Relaxed crystal structures

LaNiBi (F-43m), relaxed in r2SCAN:
{"group": "F-43m", "cell": {"a": 6.705}, "sites": [["La", "4a", 0, 0, 0], ["Ni", "4c", 0.25, 0.25, 0.25], ["Bi", "4b", 0.5, 0.5, 0.5]]}

CeNiPb (F-43m), relaxed in r2SCAN:
{"group": "F-43m", "cell": {"a": 6.519}, "sites": [["Ce", "4a", 0, 0, 0], ["Ni", "4c", 0.25, 0.25, 0.25], ["Pb", "4b", 0.5, 0.5, 0.5]]}

MgNiTe (F-43m), relaxed in r2SCAN:
{"group": "F-43m", "cell": {"a": 6.057}, "sites": [["Mg", "4a", 0, 0, 0], ["Ni", "4c", 0.25, 0.25, 0.25], ["Te", "4b", 0.5, 0.5, 0.5]]}

YNiBi (F-43m), relaxed in r2SCAN:
{"group": "F-43m", "cell": {"a": 6.449}, "sites": [["Y", "4a", 0, 0, 0], ["Ni", "4c", 0.25, 0.25, 0.25], ["Bi", "4b", 0.5, 0.5, 0.5]]}

YNiBi (P42/mmc), relaxed in r2SCAN:
{"group": "P4_2/mmc", "cell": {"a": 4.579, "c": 12.927}, "sites": [["Y", "2a", 0, 0, 0], ["Y", "2f", 0.5, 0.5, 0.25], ["Bi", "2b", 0.5, 0.5, 0], ["Bi", "2e", 0, 0, 0.25], ["Ni", "4i", 0, 0.5, 0.1319]]}

ThNiPb (F-43m), relaxed in r2SCAN:
{"group": "F-43m", "cell": {"a": 6.626}, "sites": [["Th", "4a", 0, 0, 0], ["Ni", "4c", 0.25, 0.25, 0.25], ["Pb", "4b", 0.5, 0.5, 0.5]]}

YNiBi (P63mc), relaxed in r2SCAN:
{"group": "P6_3mc", "cell": {"a": 4.537, "c": 22.434}, "sites": [["Bi", "2a", 0, 0, 0], ["Bi", "2b", "1/3", "2/3", 0.1659], ["Bi", "2b", "1/3", "2/3", 0.8331], ["Ni", "2a", 0, 0, 0.1255], ["Ni", "2b", "1/3", "2/3", 0.2914], ["Ni", "2b", "1/3", "2/3", 0.9589], ["Y", "2a", 0, 0, 0.2493], ["Y", "2b", "1/3", "2/3", 0.4151], ["Y", "2b", "1/3", "2/3", 0.5814]]}

YNiSb (P63mc), relaxed in r2SCAN:
{"group": "P6_3mc", "cell": {"a": 4.451, "c": 21.996}, "sites": [["Sb", "2a", 0, 0, 0], ["Sb", "2b", "1/3", "2/3", 0.1655], ["Sb", "2b", "1/3", "2/3", 0.8332], ["Ni", "2a", 0, 0, 0.1257], ["Ni", "2b", "1/3", "2/3", 0.2917], ["Ni", "2b", "1/3", "2/3", 0.9613], ["Y", "2a", 0, 0, 0.2492], ["Y", "2b", "1/3", "2/3", 0.4152], ["Y", "2b", "1/3", "2/3", 0.5806]]}

ThNiSn (P63mc), relaxed in r2SCAN:
{"group": "P6_3mc", "cell": {"a": 4.595, "c": 22.98}, "sites": [["Sn", "2a", 0, 0, 0], ["Sn", "2b", "1/3", "2/3", 0.1652], ["Sn", "2b", "1/3", "2/3", 0.8328], ["Ni", "2a", 0, 0, 0.1262], ["Ni", "2b", "1/3", "2/3", 0.2924], ["Ni", "2b", "1/3", "2/3", 0.9613], ["Th", "2a", 0, 0, 0.2487], ["Th", "2b", "1/3", "2/3", 0.4151], ["Th", "2b", "1/3", "2/3", 0.5809]]}

ThNiPb (P63mc), relaxed in r2SCAN:
{"group": "P6_3mc", "cell": {"a": 4.646, "c": 23.203}, "sites": [["Pb", "2a", 0, 0, 0], ["Pb", "2b", "1/3", "2/3", 0.1657], ["Pb", "2b", "1/3", "2/3", 0.8327], ["Ni", "2a", 0, 0, 0.1257], ["Ni", "2b", "1/3", "2/3", 0.2915], ["Ni", "2b", "1/3", "2/3", 0.9587], ["Th", "2a", 0, 0, 0.2487], ["Th", "2b", "1/3", "2/3", 0.4147], ["Th", "2b", "1/3", "2/3", 0.5815]]}

ThNiSn (P63mc), relaxed in r2SCAN:
{"group": "P6_3mc", "cell": {"a": 4.606, "c": 30.565}, "sites": [["Sn", "2b", "1/3", "2/3", 0], ["Sn", "2b", "1/3", "2/3", 0.624], ["Sn", "2a", 0, 0, 0.2493], ["Sn", "2b", "1/3", "2/3", 0.3746], ["Ni", "2b", "1/3", "2/3", 0.0944], ["Ni", "2b", "1/3", "2/3", 0.719], ["Ni", "2a", 0, 0, 0.344], ["Ni", "2b", "1/3", "2/3", 0.4705], ["Th", "2a", 0, 0, 0.0608], ["Th", "2b", "1/3", "2/3", 0.1866], ["Th", "2b", "1/3", "2/3", 0.8117], ["Th", "2a", 0, 0, 0.4363]]}

ThNiSn (Pnma), relaxed in r2SCAN:
{"group": "Pnma", "cell": {"a": 7.524, "b": 4.553, "c": 7.671}, "sites": [["Th", "4c", 0.0211, 0.25, 0.6992], ["Sn", "4c", 0.1875, 0.25, 0.0901], ["Ni", "4c", 0.8001, 0.25, 0.0824]]}
